Relaxed structures: I4/mcm KInTe2(110) on P21/c ZrO2(11-1)

1 cell of KInTe2(110) on 1 of ZrO2(11-1), with [1-11] along [101]; the film is strained by +4.5% and −4.8% in the plane and +0.3% along its normal. The learned potential PET-MAD placed the film on the substrate, for up to three pairs of terminations. DFT then relaxed up to 6 Å on each side of the interface, with the rest of the substrate held and the rest of the film rigid, and the same atoms of each slab alone.

The interface (8 In, 8 K, 48 O, 16 Te and 24 Zr atoms), relaxed in r2SCAN+rVV10:
104
Lattice="6.7735 0 0 3.2502 6.5664 0 0 0 57.6" pbc="T T F"
O 4.405 2.139 7.063
O 1.409 1.271 7.51
O 6.147 4.508 7.598
O 6.006 0.114 7.991
Zr 6.158 2.23 7.954
O 3.123 4.295 8.211
Zr 4.511 5.889 8.23
Zr 3.013 2.236 8.493
Zr 7.934 5.181 8.509
O 3.235 0.074 9.025
O 7.782 3.197 9.208
O 4.978 2.363 9.56
O 4.263 6.176 10.198
O 8.239 5.456 10.59
O 2.769 2.034 10.785
Zr 6.24 6.392 11.129
O 6.053 4.342 11.278
Zr 8.021 3.399 11.366
Zr 4.729 2.778 11.552
O 6.696 1.851 11.681
Zr 9.738 6.395 11.823
O 3.222 4.189 12.146
O 4.497 0.752 12.328
O 4.926 6.53 12.706
O 7.801 3.821 13.39
O 4.98 3.032 13.768
O 9.509 6.17 13.958
Zr 2.99 3.955 14.289
O 2.789 1.919 14.445
Zr 4.752 1.017 14.553
Zr 1.475 0.35 14.711
O 6.688 6.014 14.818
Zr 6.487 3.979 14.974
O 6.742 1.763 15.305
O 4.497 4.901 15.495
O 8.45 4.113 15.873
O 4.551 1.404 16.557
O 1.73 0.616 16.935
O 6.259 3.754 17.125
Zr 6.514 1.538 17.456
O 9.563 6.069 17.612
Zr 4.752 5.167 17.719
Zr 8.249 4.5 17.877
O 3.438 3.598 17.985
Zr 3.237 1.562 18.141
O 6.742 5.913 18.472
O 1.247 2.485 18.662
O 5.2 1.696 19.04
O 4.551 5.554 19.724
O 8.488 4.776 20.102
O 3.007 1.33 20.288
Zr 6.515 5.694 20.602
O 6.3 3.667 20.779
Zr 1.488 2.739 20.896
O 6.941 1.172 21.134
Zr 4.983 2.108 21.066
Zr 3.224 5.697 21.293
O 3.463 3.483 21.642
O 4.754 0.07 21.867
O 5.211 5.926 22.192
O 8.03 3.093 22.893
O 5.228 2.308 23.253
O 2.989 5.435 23.385
Zr 3.218 3.277 23.902
Zr 5.095 0.335 23.979
Zr 4.991 6.179 24.148
O 3.132 1.218 24.311
O 7.01 5.378 24.381
Zr 6.814 3.292 24.53
O 6.989 0.98 24.755
O 4.812 4.263 24.884
O 1.857 3.441 25.355
K 2.172 1.706 27.109
Te 5.528 1.975 27.432
In 6.319 0.208 29.584
In 4.627 3.561 29.619
Te 8.654 4.122 29.606
Te 5.554 6.203 29.699
Te 5.484 1.868 31.71
K 2.104 1.865 32.658
K 7.118 5.151 32.718
Te 3.728 5.147 33.602
In 6.439 0.252 35.744
Te 3.679 0.775 35.746
Te 7.305 2.958 35.744
In 4.546 3.484 35.746
Te 3.726 5.149 37.887
K 2.106 1.867 38.83
K 7.116 5.149 38.77
Te 5.49 1.864 39.715
In 6.308 0.201 41.858
In 4.677 3.535 41.856
Te 8.691 4.058 41.858
Te 5.543 6.241 41.856
Te 5.488 1.866 44
K 2.104 1.865 44.883
K 7.118 5.151 44.943
Te 3.729 5.147 45.841
In 6.458 0.259 47.972
Te 3.683 0.79 47.956
Te 7.297 2.942 47.952
In 4.522 3.474 47.973
Te 3.723 5.148 50.135
K 7.109 5.148 50.57

The strained slab of I4/mcm KInTe2(110) alone (8 In, 8 K and 16 Te atoms), relaxed in r2SCAN+rVV10:
32
Lattice="6.7735 0 0 3.2502 6.5664 0 0 0 38.4" pbc="T T F"
K 2.122 1.847 7.429
Te 5.508 1.856 7.866
In 6.307 0.183 10.029
In 4.72 3.535 10.029
Te 8.719 4.064 10.043
Te 5.561 6.218 10.052
Te 5.513 1.857 12.161
K 2.127 1.856 13.058
K 7.14 5.141 13.118
Te 3.751 5.138 14.003
In 6.461 0.242 16.144
Te 3.702 0.765 16.146
Te 7.327 2.948 16.145
In 4.569 3.474 16.146
Te 3.749 5.139 18.288
K 2.128 1.858 19.231
K 7.138 5.139 19.171
Te 5.512 1.855 20.115
In 6.33 0.191 22.259
In 4.699 3.525 22.257
Te 8.714 4.049 22.259
Te 5.566 6.231 22.257
Te 5.51 1.856 24.4
K 2.127 1.856 25.283
K 7.14 5.141 25.344
Te 3.751 5.138 26.241
In 6.48 0.249 28.372
Te 3.706 0.78 28.357
Te 7.319 2.932 28.353
In 4.545 3.465 28.374
Te 3.745 5.139 30.536
K 7.132 5.138 30.971
